Relaxed structures: Sr4TiCoO8

In Sr4TiCoO8, a fraction x of the Sr atoms was replaced by Ba. Every composition used one cell of 14 atoms with 4 of these sites, and the atoms and the lattice relaxed.

Sr4TiCoO8 (Cmmm), spin-polarized, relaxed in PBEsol (VASP):
{"group": "Cmmm", "cell": {"a": 5.358, "b": 12.488, "c": 5.354}, "sites": [["Co", "2a", 0, 0, 0], ["O", "4i", 0, 0.1547, 0], ["O", "4j", 0, 0.341, 0.5], ["O", "8o", 0.2455, 0, 0.2444], ["Sr", "4i", 0, 0.355, 0], ["Sr", "4j", 0, 0.1436, 0.5], ["Ti", "2c", 0, 0.5, 0.5]]}
